Relaxed point defects in Sr5Ga6O14 (P21/c)

Each is one defect in a periodic cell, named by the atoms that it adds and removes. Nearby atoms may have rearranged, and its site needn't be the most stable one. Unless it was free, the lattice is the bulk crystal's, which may come from another functional.

O in place of one Ga atom (Ga23O57Sr20, charge -3), relaxed in r2SCAN:
100
Lattice="8.1561 -8.1903 -0.0255 -8.1561 -8.1903 0.0255 -7.7474 0 -10.8604" pbc="T T T"
Sr -4.597 -10.296 -10.754
Sr -12.532 -10.088 -10.777
Sr -8.177 -8.174 -10.784
Sr -2.999 -6.084 -10.828
Sr -9.198 -11.49 -10.569
Sr -11.387 -6.262 -10.635
Sr -9.218 -3.542 -10.502
O -8.731 -14.015 -9.857
O -10.826 -8.482 -9.843
O -8.758 -5.912 -9.828
O -3.181 -11.905 -9.49
O -3.115 -3.708 -9.541
O -5.315 -14.207 -9.394
O -3.215 -8.326 -9.418
O -5.076 -6.053 -9.39
O -6.072 -0.864 -9.323
O -6.397 -11.523 -9.184
O -0.64 -9.801 -9.166
O -6.14 -8.754 -9.242
O -6.682 -3.656 -9.157
O -8.722 -9.902 -8.956
Ga -4.786 -7.713 -8.578
Ga -7.118 -2.036 -8.388
Ga -5.657 -12.873 -8.196
Ga -7.057 -10.038 -8.228
Ga -1.96 -8.917 -8.206
Ga -10.167 -8.841 -8.193
Ga -0.547 -5.922 -8.058
Ga -5.681 -4.84 -8.135
Ga -8.669 -6.01 -8.017
Ga -2.889 -3.63 -7.751
Ga -2.87 -11.792 -7.725
Sr -5.732 -15.809 -7.546
O -8.858 -7.715 -7.317
O -1.048 -7.568 -7.333
O -7.045 -13.736 -7.214
O -11.539 -7.545 -7.211
O -7.044 -5.598 -7.143
O -9.71 -4.754 -7.075
O -1.631 -4.791 -7.06
O -10.755 -10.171 -6.954
O -4.452 -12.367 -6.866
O -2.506 -10.148 -6.933
O -4.48 -4.209 -6.899
O -4.584 -7.744 -6.778
O 1.148 -10.085 -6.592
O -6.925 -10.084 -6.424
O -12.072 -8.032 -5.891
Sr -6.762 -7.589 -5.819
Sr -3.163 -14.009 -5.417
Sr -4.546 -10.115 -5.37
Sr -3.148 -6.216 -5.417
Sr 0.238 -4.169 -5.409
Sr -7.916 -4.071 -5.443
Sr -4.727 -2.172 -5.324
Sr -9.655 -8.851 -5.171
Sr -0.617 -8.629 -5.137
O -9.021 -6.412 -4.409
O -0.768 -6.253 -4.405
O -2.994 -8.55 -4.178
O -3.325 -11.979 -3.947
O -5.336 -6.232 -3.944
O -3.278 -4.161 -3.871
O 1.98 -11.674 -3.751
O -0.624 -10.692 -3.789
O -0.663 -2.444 -3.799
O -6.176 -11.71 -3.732
O -6.507 -8.878 -3.739
O 1.562 -8.849 -3.724
O 3.219 -6.233 -3.684
O -3.169 -1.368 -3.666
Ga -4.875 -4.634 -3.051
Ga -4.802 -12.691 -3.009
Ga -7.198 -10.4 -2.888
Ga -2.007 -11.396 -2.812
Ga 0.984 -10.39 -2.831
Ga -2.151 -3.082 -2.83
Ga -5.917 -7.478 -2.703
Ga 2.238 -7.462 -2.71
Ga -0.861 -14.494 -2.619
Ga -0.82 -6.111 -2.604
Ga -3.039 -8.505 -2.372
Ga 4.977 -8.749 -2.078
O -1.266 -12.838 -1.859
O -1.053 -4.425 -1.891
O -7.378 -6.779 -1.791
O 0.803 -6.726 -1.782
O 6.212 -7.451 -1.66
O -2.553 -10.148 -1.56
O -1.971 -7.197 -1.644
O -4.664 -8.078 -1.517
O 3.381 -8.138 -1.386
O -4.855 -4.612 -1.253
O 3.493 -4.394 -1.243
O -2.649 -2.145 -1.214
O 0.95 -2.193 -1.101
O 0.796 -10.492 -1.037
Sr 1.279 -4.743 -0.463
Sr 1.152 -13.069 -0.327
Sr -0.066 -0.162 -0.057

O in place of one Ga atom (Ga23O57Sr20, charge -5), loosely relaxed in r2SCAN:
100
Lattice="8.1561 -8.1903 -0.0255 -8.1561 -8.1903 0.0255 -7.7474 0 -10.8604" pbc="T T T"
Sr -4.576 -10.264 -10.814
Sr -8.018 -8.193 -10.774
Sr -2.953 -6.066 -10.832
Sr -12.53 -9.97 -10.593
Sr -8.952 -11.602 -10.479
O -13.888 -7.415 -10.37
Sr -9.044 -3.365 -10.446
O -8.671 -14.142 -9.839
O -8.773 -5.878 -9.839
O -11.137 -11.944 -9.553
O -11.079 -8.281 -9.523
O -3.158 -8.21 -9.399
O -5.153 -6.072 -9.358
O -2.799 -10.915 -9.277
O -6.07 -8.846 -9.21
O -0.299 -9.579 -9.086
O -6.779 -3.677 -9.107
O -4.323 -13.269 -9.004
O -6.691 -11.59 -9.011
O -8.811 -9.748 -9.043
Ga -4.741 -7.727 -8.56
Ga -2 -9.202 -8.259
Ga -7.206 -9.934 -8.17
Sr -13.145 -7.456 -8.174
O -5.256 -1.574 -8.225
Ga -5.721 -4.832 -8.085
Ga -6.987 -2.08 -8.121
Ga -10.233 -8.8 -7.98
Ga -0.523 -6.169 -8.042
Ga -8.704 -6.035 -8.02
Ga -5.731 -12.705 -7.925
Ga -3.044 -11.906 -7.755
Ga -2.804 -3.712 -7.777
O -6.909 -14.019 -7.304
O -8.706 -7.748 -7.322
O -1.291 -7.664 -7.276
O -7.118 -5.521 -7.079
O -9.918 -4.925 -7.133
O -1.501 -4.879 -7.11
O -10.507 -10.364 -6.861
O -4.385 -4.342 -6.926
O -2.426 -10.294 -6.772
O -4.649 -7.778 -6.749
O -4.563 -12.21 -6.588
O -11.359 -7.895 -6.641
O 0.878 -10.305 -6.356
O -7.004 -10.064 -6.373
Sr -6.765 -7.49 -5.738
Sr -4.754 -2.023 -5.623
Sr -3.107 -6.258 -5.486
Sr 0.258 -4.2 -5.454
Sr -0.081 -12.267 -5.433
Sr -4.507 -10.075 -5.361
Sr -3.257 -14.182 -5.33
Sr -0.634 -8.714 -5.181
Sr -9.538 -8.891 -5.124
O -9.092 -6.352 -4.407
O -0.759 -6.219 -4.378
O -2.952 -8.559 -4.212
O -3.412 -0.774 -3.969
O -3.374 -11.994 -3.892
O -5.295 -6.276 -3.923
O -3.325 -4.131 -3.899
O 1.934 -11.668 -3.81
O 3.032 -6.187 -3.758
O -6.223 -11.615 -3.701
O 1.46 -8.846 -3.688
O -0.756 -2.599 -3.726
O -0.713 -10.725 -3.641
O -6.819 -8.788 -3.603
Ga -4.947 -4.614 -3.099
Ga -4.889 -12.678 -3.014
Ga -7.3 -10.406 -2.802
Ga 0.957 -10.427 -2.821
Ga -2.105 -11.45 -2.686
Ga 2.248 -7.5 -2.73
Ga -2.128 -3.37 -2.741
Ga -0.908 -14.449 -2.619
Ga -5.959 -7.452 -2.632
Ga -0.759 -6.227 -2.581
Ga -2.982 -8.621 -2.421
Ga 4.967 -8.745 -2.241
O -7.385 -6.541 -1.886
O -1.49 -12.916 -1.741
O -4.607 -8.182 -1.658
O 6.236 -7.512 -1.707
O 0.853 -6.738 -1.74
O -1.157 -4.618 -1.731
O -1.864 -7.378 -1.645
O -2.591 -10.183 -1.438
O 3.402 -8.152 -1.41
O -2.706 -2.183 -1.41
O -4.797 -4.581 -1.286
O 3.418 -4.471 -1.252
O 0.827 -10.449 -1.008
O 0.809 -2.274 -1.006
Sr 1.292 -4.808 -0.362
Sr -0.081 -0.027 -0.108
Sr 1.436 -13.395 -0.006
Sr -3.522 -6.349 -0.013

O in place of one Ga atom (Ga23O57Sr20, charge -2, atomic moments summing to 0.9 μB), loosely relaxed in r2SCAN:
100
Lattice="8.1561 -8.1903 -0.0255 -8.1561 -8.1903 0.0255 -7.7474 0 -10.8604" pbc="T T T"
Sr -4.517 -10.272 -10.824
Sr -12.568 -10.137 -10.779
Sr -11.273 -6.194 -10.756
Sr -3.038 -6.123 -10.817
Sr -9.135 -11.626 -10.476
Sr -9.182 -3.473 -10.493
O -8.723 -5.914 -9.866
O -8.754 -14.173 -9.846
O -5.195 -14.041 -9.496
O -3.149 -11.845 -9.543
O -3.091 -3.709 -9.52
O -3.254 -8.356 -9.429
O -11.364 -8.28 -9.409
O -5.142 -6.093 -9.379
O -6.189 -0.843 -9.447
O -6.099 -8.877 -9.236
O -6.632 -3.599 -9.154
O -6.732 -11.635 -9.086
O -0.683 -9.76 -9.103
O -8.781 -9.738 -9.142
Ga -4.811 -7.75 -8.57
Ga -7.139 -1.98 -8.383
Ga -5.785 -12.922 -8.184
Ga -7.176 -10.024 -8.228
Ga -10.15 -8.865 -8.22
Ga -2.05 -8.946 -8.157
Ga -8.7 -6.002 -8.053
Ga -5.686 -4.825 -8.133
Sr -5.196 -15.84 -8.01
Ga -0.542 -6.047 -8.042
Ga -2.961 -11.839 -7.762
Ga -2.848 -3.652 -7.73
O -8.902 -7.705 -7.349
O -6.982 -14.056 -7.246
O -1.336 -7.528 -7.223
O -7.097 -5.531 -7.157
O -9.814 -4.817 -7.104
O -1.481 -4.723 -7.102
O -10.771 -10.152 -6.967
O -4.547 -12.397 -6.884
O -2.583 -10.221 -6.928
O -4.431 -4.278 -6.903
O -4.629 -7.778 -6.769
O 1.16 -10.104 -6.596
O -11.296 -7.591 -6.608
O -7.11 -10.029 -6.419
Sr -6.761 -7.462 -5.787
O -4.101 -16.143 -5.705
Sr 0.117 -12.181 -5.52
Sr -3.101 -6.256 -5.47
Sr -4.557 -10.063 -5.363
Sr 0.388 -4.288 -5.442
Sr -4.738 -2.234 -5.331
Sr -3.147 -13.878 -5.225
Sr -9.418 -8.971 -5.202
Sr -0.493 -8.574 -5.161
O -8.968 -6.356 -4.425
O -0.755 -6.234 -4.389
O -2.962 -8.56 -4.179
O -5.298 -6.287 -3.94
O -3.326 -4.104 -3.934
O -3.308 -11.886 -3.84
O 1.929 -11.725 -3.798
O -6.115 -11.623 -3.754
O -0.615 -10.611 -3.757
O -0.659 -2.624 -3.817
O -3.128 -1.227 -3.822
O 1.645 -8.86 -3.736
O -6.655 -8.844 -3.731
O 3.201 -6.126 -3.643
Ga -4.896 -4.659 -3.105
Ga -4.807 -12.601 -2.927
Ga -7.233 -10.418 -2.886
Ga 1.025 -10.391 -2.85
Ga -2.134 -3.195 -2.834
Ga -1.949 -11.347 -2.732
Ga -5.914 -7.512 -2.686
Ga 2.279 -7.438 -2.748
Ga -0.8 -14.455 -2.634
Ga -0.814 -6.154 -2.591
Ga -3.001 -8.556 -2.376
Ga 5.005 -8.703 -2.194
O -1.171 -12.801 -1.842
O -7.353 -6.78 -1.768
O 0.846 -6.706 -1.816
O -1.178 -4.523 -1.815
O -1.97 -15.565 -1.709
O -1.893 -7.301 -1.617
O -4.635 -8.126 -1.535
O -2.51 -10.142 -1.448
O 3.418 -8.132 -1.431
O -4.801 -4.573 -1.314
O -2.605 -2.102 -1.328
O 3.457 -4.359 -1.166
O 0.879 -2.258 -1.104
O 0.892 -10.46 -1.047
Sr 1.217 -13.039 -0.39
Sr 1.241 -4.769 -0.423
Sr -0.205 -0.145 -0.093
Sr -0.167 -8.212 -0.049

O in place of one Ga atom (Ga23O57Sr20, charge -4, atomic moments summing to 0.8 μB), loosely relaxed in r2SCAN:
100
Lattice="8.1561 -8.1903 -0.0255 -8.1561 -8.1903 0.0255 -7.7474 0 -10.8604" pbc="T T T"
Sr -4.507 -10.185 -10.813
Sr -7.992 -8.205 -10.771
Sr -2.968 -6.086 -10.812
Sr -12.49 -10.101 -10.628
Sr -8.989 -11.611 -10.428
O -13.847 -7.315 -10.449
Sr -9.039 -3.364 -10.438
O -8.655 -14.172 -9.831
O -8.773 -5.902 -9.835
O -11.112 -8.281 -9.552
O -11.145 -11.973 -9.521
O -3.184 -8.227 -9.396
O -2.796 -10.931 -9.267
O -5.171 -6.082 -9.344
O -6.077 -8.869 -9.188
O -4.38 -13.266 -9.079
O -0.324 -9.554 -9.093
O -6.821 -3.697 -9.099
O -6.767 -11.62 -8.982
O -8.815 -9.716 -9.038
Ga -4.76 -7.733 -8.538
O -5.308 -1.541 -8.364
Sr -13.12 -7.454 -8.251
Ga -7.216 -9.963 -8.155
Ga -2.014 -9.195 -8.241
Ga -5.745 -4.835 -8.076
Ga -7.01 -2.079 -8.144
Ga -5.752 -12.742 -7.954
Ga -10.263 -8.813 -8.017
Ga -0.525 -6.168 -8.027
Ga -8.74 -6.032 -8.015
Ga -3.061 -11.895 -7.733
Ga -2.813 -3.731 -7.741
O -6.9 -14.074 -7.312
O -8.851 -7.717 -7.26
O -1.332 -7.647 -7.26
O -7.151 -5.531 -7.085
O -9.968 -4.945 -7.123
O -1.47 -4.854 -7.084
O -10.552 -10.337 -6.883
O -4.41 -4.331 -6.919
O -2.427 -10.296 -6.758
O -11.556 -7.939 -6.671
O -4.658 -7.785 -6.732
O -4.599 -12.22 -6.611
O 0.889 -10.284 -6.376
O -7.066 -10.037 -6.352
Sr -6.783 -7.469 -5.739
Sr -4.758 -1.937 -5.647
Sr -0.11 -12.239 -5.452
Sr -3.097 -6.271 -5.484
Sr -4.518 -10.083 -5.353
Sr 0.356 -4.284 -5.408
Sr -3.236 -14.264 -5.283
Sr -0.628 -8.708 -5.169
Sr -9.463 -8.978 -5.142
O -9.033 -6.355 -4.388
O -0.753 -6.242 -4.351
O -2.977 -8.574 -4.175
O -3.351 -0.643 -4.016
O -3.317 -12.05 -3.878
O -5.27 -6.28 -3.941
O -3.307 -4.093 -3.931
O 1.924 -11.692 -3.829
O 2.989 -6.152 -3.762
O -6.154 -11.567 -3.684
O 1.502 -8.862 -3.68
O -0.712 -2.65 -3.711
O -0.696 -10.695 -3.626
O -6.833 -8.781 -3.617
Ga -4.922 -4.605 -3.144
Ga -4.855 -12.669 -2.994
Ga -7.27 -10.396 -2.787
Ga 0.984 -10.441 -2.82
Ga -2.065 -11.459 -2.674
Ga -5.94 -7.456 -2.672
Ga 2.251 -7.488 -2.733
Ga -2.114 -3.385 -2.737
Ga -0.858 -14.442 -2.606
Ga -0.767 -6.253 -2.556
Ga -3.005 -8.644 -2.385
Ga 4.994 -8.705 -2.276
O -7.34 -6.582 -1.832
O -1.379 -12.892 -1.719
O 6.251 -7.477 -1.691
O 0.853 -6.754 -1.725
O -1.189 -4.647 -1.704
O -4.642 -8.182 -1.614
O -1.862 -7.415 -1.626
O -2.605 -10.213 -1.42
O 3.435 -8.115 -1.425
O -2.681 -2.147 -1.441
O -4.74 -4.587 -1.33
O 3.432 -4.456 -1.226
O 0.897 -10.528 -1
O 0.823 -2.251 -0.989
Sr 1.292 -4.826 -0.35
Sr 1.419 -13.163 -0.145
Sr 8.004 -8.206 -0.134
Sr -3.452 -6.296 -0.028

Sr in place of one O atom (Ga24O55Sr21, charge +2), loosely relaxed in r2SCAN:
100
Lattice="8.1561 -8.1903 -0.0255 -8.1561 -8.1903 0.0255 -7.7474 0 -10.8604" pbc="T T T"
Sr -4.409 -10.258 -10.789
Sr -2.914 -6.093 -10.844
Sr -9.134 -11.45 -10.553
Sr -9.055 -3.731 -10.265
Sr -7.279 -15.575 -9.851
O -8.647 -6.087 -9.781
O -8.793 -13.754 -9.734
O -3.067 -11.957 -9.546
O -11.2 -11.797 -9.463
O -0.344 -9.613 -9.49
O -3.073 -8.269 -9.472
O -11.138 -8.308 -9.352
O -5.181 -14.405 -9.301
O -4.992 -6.052 -9.341
O -6.323 -11.621 -9.197
O -5.913 -8.841 -9.219
O -6.646 -3.609 -9.182
O -5.725 -0.896 -9.178
O -8.575 -9.713 -9.055
Ga -12.682 -7.833 -8.456
Ga -4.625 -7.718 -8.537
Ga -1.753 -8.93 -8.396
Ga -6.913 -10.083 -8.264
Ga -6.982 -1.98 -8.338
Ga -5.627 -12.975 -8.141
Ga -9.956 -8.974 -8.092
Ga -5.703 -4.851 -8.114
Ga -8.673 -6.106 -7.966
Ga -0.681 -5.777 -7.946
Ga -2.835 -11.866 -7.753
Ga -2.963 -3.609 -7.683
O -0.736 -7.61 -7.517
O -7.122 -13.608 -7.21
O -7.029 -5.699 -7.157
O -2.359 -10.153 -7.129
O -9.682 -4.799 -7.095
O -9.227 -7.623 -7.048
O -4.388 -12.437 -6.896
O -1.8 -4.828 -6.895
O -4.584 -4.085 -6.886
O -10.605 -10.191 -6.848
O -4.537 -15.968 -6.701
O -4.467 -7.749 -6.741
O 1.005 -10.045 -6.573
O -6.996 -10.031 -6.448
Sr 1.501 -7.326 -5.817
Sr -6.59 -7.526 -5.688
Sr -3.039 -14.447 -5.466
Sr -4.552 -10.261 -5.503
Sr -7.906 -4.141 -5.422
Sr 0.133 -4.018 -5.377
Sr -4.694 -1.974 -5.427
Sr -1.093 -8.94 -5.259
Sr -3.219 -6.201 -5.303
Sr -9.198 -9.013 -4.992
O -0.739 -6.358 -4.435
O -8.76 -6.454 -4.335
O -3.211 -8.659 -4.167
O -3.203 -0.506 -4.143
O -3.18 -12.299 -4.029
O -6.007 -11.708 -4.01
O 2.955 -6.308 -3.979
O -3.311 -4.03 -3.935
O 2.001 -11.594 -3.789
O -0.686 -10.745 -3.768
O 1.449 -8.804 -3.818
O -5.37 -6.248 -3.785
O -6.776 -8.879 -3.532
O -0.605 -2.586 -3.394
Ga -4.775 -12.841 -3.207
Ga -4.9 -4.562 -3.089
Ga 0.934 -10.349 -2.904
Ga -2.026 -11.572 -2.81
Ga 2.209 -7.484 -2.759
Ga -6.8 -10.669 -2.684
Ga -2.12 -3.422 -2.685
Ga -0.763 -14.486 -2.568
Ga -5.948 -7.535 -2.556
Ga -0.821 -6.315 -2.614
Ga -3.079 -8.688 -2.369
Ga 4.869 -8.62 -2.39
O -1.083 -12.836 -1.788
O 0.833 -6.71 -1.821
O -1.835 -7.535 -1.658
O 6.155 -7.41 -1.74
O -1.342 -4.762 -1.653
O -2.694 -10.351 -1.571
O 3.351 -8.149 -1.475
O -7.404 -6.92 -1.481
O -2.705 -2.062 -1.504
O -4.623 -8.121 -1.423
O 3.515 -4.618 -1.42
O -4.735 -4.543 -1.29
Sr -0.528 -1.025 -1.232
O 0.882 -10.403 -1.088
Sr 1.248 -12.796 -0.535
Sr 1.457 -4.993 -0.358
Sr -3.386 -6.225 -0.057
Sr -4.694 -10.287 -0.005
Sr -0.003 -8.22 -0.016

Sr in place of one O atom (Ga24O55Sr21, charge +4), loosely relaxed in r2SCAN:
100
Lattice="8.1561 -8.1903 -0.0255 -8.1561 -8.1903 0.0255 -7.7474 0 -10.8604" pbc="T T T"
Sr -4.498 -10.355 -10.773
Sr -15.833 -8.197 -10.786
Sr -7.796 -8.232 -10.814
Sr -12.587 -10.037 -10.747
Sr -11.117 -6.065 -10.727
Sr -9.094 -11.562 -10.554
Sr -9.048 -3.422 -10.421
O -8.628 -14.085 -9.914
O -8.524 -5.897 -9.809
O -11.282 -11.762 -9.635
O -3.017 -11.87 -9.505
O -11.285 -8.252 -9.364
O -3.147 -8.285 -9.427
O -5.066 -14.239 -9.297
O -6.005 -8.824 -9.263
O -5.011 -6.016 -9.275
O -6.428 -11.605 -9.145
O -8.675 -9.675 -9.121
O -0.514 -9.689 -9.103
O -5.972 -0.648 -9.083
O -6.504 -3.436 -8.944
Ga -4.718 -7.731 -8.558
Ga -12.828 -7.68 -8.453
Ga -7.012 -10.047 -8.293
Ga -10.034 -8.863 -8.167
Ga -1.908 -8.86 -8.213
Ga -7.071 -1.844 -8.169
Ga -5.637 -12.925 -8.112
Ga -0.531 -5.942 -8.132
Ga -8.647 -5.929 -7.993
Ga -5.658 -4.81 -8.016
Ga -2.902 -3.562 -7.873
Ga -2.815 -11.724 -7.721
O -1.654 -4.752 -7.256
O -7.087 -13.66 -7.21
O -9.277 -7.497 -7.158
O -1.044 -7.521 -7.243
O -7.015 -5.636 -7.104
O -9.62 -4.632 -7.056
O -4.399 -12.33 -6.879
O -10.632 -10.149 -6.939
O -2.532 -10.059 -6.915
O -4.406 -4.13 -6.862
O -4.477 -15.945 -6.672
O -4.619 -7.853 -6.749
O -7.098 -9.991 -6.478
O 1.049 -9.938 -6.378
Sr 1.44 -7.397 -5.938
Sr -3.228 -6.148 -5.799
Sr -3.064 -14.156 -5.651
Sr -6.755 -7.55 -5.726
Sr -8.142 -12.095 -5.612
Sr -4.704 -1.982 -5.649
Sr -4.717 -10.191 -5.496
Sr -7.78 -4.165 -5.296
Sr -1.13 -8.936 -5.159
Sr -9.528 -8.842 -5.066
O -0.682 -6.274 -4.499
O -8.958 -6.463 -4.383
O 3.068 -6.308 -4.089
O -3.319 -12.009 -4.013
O -5.477 -6.131 -3.978
O 4.692 -8.863 -3.872
O -2.946 -7.855 -3.875
O 2.277 -11.387 -3.769
O -6.35 -11.927 -3.744
O -0.586 -10.759 -3.684
O -6.32 -8.989 -3.659
O -0.705 -2.449 -3.652
O -3.009 -4.668 -3.62
O 1.447 -8.567 -3.523
Ga -4.776 -12.785 -3.211
Ga 3.187 -7.947 -3.216
Ga -1.921 -6.259 -3.088
Ga -4.878 -4.613 -3.053
Ga -2.003 -11.54 -2.79
Ga -7.124 -10.462 -2.819
Ga 1.05 -10.311 -2.816
Sr 0.914 -6.087 -2.803
Ga -5.812 -7.461 -2.695
Ga -1.862 -3.484 -2.658
Ga -0.768 -14.557 -2.595
Ga -3.013 -8.586 -2.164
Ga 5.262 -8.909 -2.052
O -1.355 -12.959 -1.802
O -7.271 -6.771 -1.782
O -0.952 -4.851 -1.833
O -2.735 -10.31 -1.581
O 6.432 -7.62 -1.619
O -1.683 -7.396 -1.59
O 3.127 -5.073 -1.52
O 3.6 -8.239 -1.442
O -4.588 -7.963 -1.396
O -2.622 -2.389 -1.386
O -4.778 -4.601 -1.26
O 0.843 -10.466 -1.024
O 1.002 -2.314 -1.018
Sr 1.257 -13.083 -0.324
Sr 4.807 -6.195 -0.065
Sr 1.372 -4.679 -0.045

Sr in place of one O atom (Ga24O55Sr21, charge +3, atomic moments summing to 0.6 μB), loosely relaxed in r2SCAN:
100
Lattice="8.1561 -8.1903 -0.0255 -8.1561 -8.1903 0.0255 -7.7474 0 -10.8604" pbc="T T T"
Sr -2.953 -6.066 -10.859
Sr -12.41 -10.333 -10.839
Sr -4.415 -10.213 -10.771
Sr -9.096 -11.494 -10.501
Sr -9.104 -3.718 -10.241
Sr -7.274 -15.546 -9.827
O -8.641 -6.098 -9.807
O -8.848 -13.795 -9.737
O -3.115 -11.968 -9.554
O -11.182 -11.816 -9.453
O -0.344 -9.606 -9.506
O -3.087 -8.257 -9.469
O -5.17 -14.406 -9.294
O -11.142 -8.329 -9.347
O -4.977 -6.044 -9.318
O -6.338 -11.612 -9.186
O -5.944 -8.817 -9.228
O -6.649 -3.602 -9.211
O -5.728 -0.902 -9.197
O -8.584 -9.731 -9.028
Ga -12.685 -7.845 -8.453
Ga -4.64 -7.717 -8.528
Ga -1.761 -8.93 -8.408
Ga -6.987 -1.978 -8.347
Ga -6.914 -10.064 -8.248
Ga -5.635 -12.974 -8.142
Ga -9.966 -8.986 -8.08
Ga -5.708 -4.834 -8.115
Ga -8.671 -6.119 -7.989
Ga -0.721 -5.814 -7.954
Ga -2.843 -11.882 -7.767
Ga -2.976 -3.619 -7.673
O -0.743 -7.634 -7.504
O -7.149 -13.616 -7.239
O -7.03 -5.709 -7.178
O -2.365 -10.166 -7.15
O -9.245 -7.617 -7.054
O -9.668 -4.795 -7.128
O -4.387 -12.458 -6.893
O -1.837 -4.867 -6.9
O -4.604 -4.066 -6.88
O -10.592 -10.211 -6.83
O -4.531 -15.97 -6.697
O -4.479 -7.787 -6.731
O 1.001 -10.056 -6.583
O -6.993 -10.011 -6.426
Sr 1.513 -7.298 -5.803
Sr -6.605 -7.515 -5.689
Sr -4.5 -10.246 -5.575
Sr -3.05 -14.41 -5.465
Sr 0.046 -4.018 -5.467
Sr -7.892 -4.14 -5.442
Sr -4.709 -1.956 -5.432
Sr -1.067 -8.963 -5.273
Sr -3.209 -6.247 -5.297
Sr -9.252 -8.97 -5.007
O -0.712 -6.351 -4.455
O -8.764 -6.443 -4.324
O -3.196 -8.694 -4.165
O -6.011 -11.72 -4.083
O -3.223 -0.508 -4.116
O -3.19 -12.28 -3.966
O 2.965 -6.288 -3.936
O -3.244 -4.056 -3.92
O 2.03 -11.613 -3.8
O -0.656 -10.758 -3.765
O 1.505 -8.827 -3.84
O -5.344 -6.256 -3.795
O -6.828 -8.815 -3.463
O -0.588 -2.561 -3.406
Ga -4.791 -12.819 -3.177
Ga -4.86 -4.564 -3.107
Ga -6.875 -10.611 -2.964
Ga 0.971 -10.36 -2.917
Ga -1.998 -11.546 -2.782
Ga 2.233 -7.513 -2.755
Ga -2.093 -3.436 -2.65
Ga -0.755 -14.469 -2.556
Ga -0.793 -6.306 -2.635
Ga -5.923 -7.47 -2.518
Ga -3.077 -8.684 -2.366
Ga 4.901 -8.621 -2.364
O -1.095 -12.836 -1.76
O 0.817 -6.812 -1.824
O -1.96 -15.614 -1.689
O -1.903 -7.442 -1.685
O -1.163 -4.703 -1.658
O -2.618 -10.311 -1.526
O 3.392 -8.112 -1.453
O -7.384 -6.884 -1.461
O -2.649 -2.064 -1.484
O -4.649 -8.188 -1.42
O 3.335 -4.451 -1.389
O -4.685 -4.581 -1.311
Sr -0.481 -0.999 -1.21
O 0.926 -10.406 -1.101
Sr 1.3 -12.777 -0.544
Sr 1.358 -5.149 -0.276
Sr -0.111 -8.301 -0.056
Sr -3.406 -6.243 -0.014

Sr in place of one Ga atom (Ga23O56Sr21, charge -1), relaxed in r2SCAN:
100
Lattice="8.1561 -8.1903 -0.0255 -8.1561 -8.1903 0.0255 -7.7474 0 -10.8604" pbc="T T T"
Sr -4.386 -10.279 -10.773
Sr -7.758 -8.219 -10.85
Sr -15.786 -8.096 -10.802
Sr -12.611 -10.199 -10.737
Sr -8.947 -3.372 -10.563
Sr -9.118 -11.566 -10.528
O -8.653 -14.072 -9.831
O -8.607 -5.923 -9.833
O -2.918 -11.829 -9.584
O -11.207 -11.781 -9.478
O -5.022 -14.225 -9.389
O -11.215 -8.266 -9.389
O -3.046 -8.256 -9.272
O -4.999 -6.049 -9.34
O -0.428 -9.653 -9.162
O -14.059 -8.839 -9.168
O -5.951 -8.844 -9.176
O -6.402 -3.468 -9.163
O -6.441 -11.613 -9.131
O -8.653 -9.737 -9.059
Ga -12.777 -7.672 -8.534
Ga -4.656 -7.706 -8.515
Ga -6.955 -1.906 -8.303
Ga -5.63 -12.965 -8.15
Ga -6.995 -10.066 -8.225
Ga -10.024 -8.908 -8.132
Ga -1.775 -8.892 -8.143
Ga -5.625 -4.799 -8.11
Ga -8.671 -5.995 -8.03
Ga -0.547 -5.925 -8.04
Ga -2.792 -11.773 -7.794
Ga -2.849 -3.594 -7.696
O -7.033 -13.75 -7.261
O -0.946 -7.547 -7.165
O -7.04 -5.561 -7.185
O -9.153 -7.587 -7.15
O -9.75 -4.806 -7.093
O -4.395 -12.287 -6.979
O -1.557 -4.734 -7.038
O -2.359 -10.166 -6.92
O -10.686 -10.112 -6.875
O -4.423 -4.192 -6.862
O -4.481 -15.926 -6.764
O -4.551 -7.735 -6.708
O 1.131 -10.092 -6.535
O -7.025 -10.006 -6.415
Sr 1.468 -7.503 -5.938
Sr -6.713 -7.465 -5.76
Sr -3.18 -14.231 -5.566
Sr 0.143 -12.249 -5.469
Sr -4.561 -10.152 -5.513
Sr -3.131 -6.146 -5.433
Sr -4.706 -2.062 -5.365
Sr -7.7 -12.409 -5.292
Sr -9.385 -8.923 -4.986
Sr -1.086 -8.898 -5.001
O -5.552 -13.929 -4.56
O -0.803 -6.383 -4.358
O -8.932 -6.326 -4.416
O -3.294 -12.141 -4.095
O -3.267 -8.663 -4.084
O -3.378 -3.981 -4.005
O 1.261 -8.939 -3.93
O 4.776 -8.614 -3.941
O -5.261 -6.259 -3.936
O 1.932 -11.671 -3.798
O -6.028 -11.247 -3.723
O -0.693 -2.694 -3.68
O -0.772 -10.857 -3.646
O -7.01 -8.648 -3.586
Ga -4.932 -12.659 -3.361
Ga -4.924 -4.597 -3.123
Ga 0.894 -10.399 -2.886
Ga -7.277 -10.3 -2.769
Sr 2.605 -7.37 -2.807
Ga -2.111 -3.486 -2.771
Ga -2.164 -11.639 -2.748
Ga -5.924 -7.442 -2.672
Ga -0.744 -14.504 -2.628
Ga -0.828 -6.403 -2.535
Ga -3.171 -8.75 -2.286
Ga 5.19 -8.784 -2.149
O -1.601 -15.832 -1.661
O -1.393 -12.985 -1.728
O -7.242 -6.548 -1.739
O 3.41 -5.04 -1.668
O -1.431 -4.828 -1.718
O -1.893 -7.634 -1.59
O 0.729 -6.694 -1.636
O -2.853 -10.435 -1.494
O -2.602 -2.276 -1.465
O -4.759 -8.164 -1.449
O -4.729 -4.574 -1.33
O 0.871 -10.471 -1.06
O 3.824 -8.244 -1.057
O 0.908 -2.301 -0.988
Sr 1.318 -12.913 -0.362
Sr 1.423 -4.905 -0.364
Sr 4.891 -6.245 -0.048
Sr -3.28 -6.079 -0.037
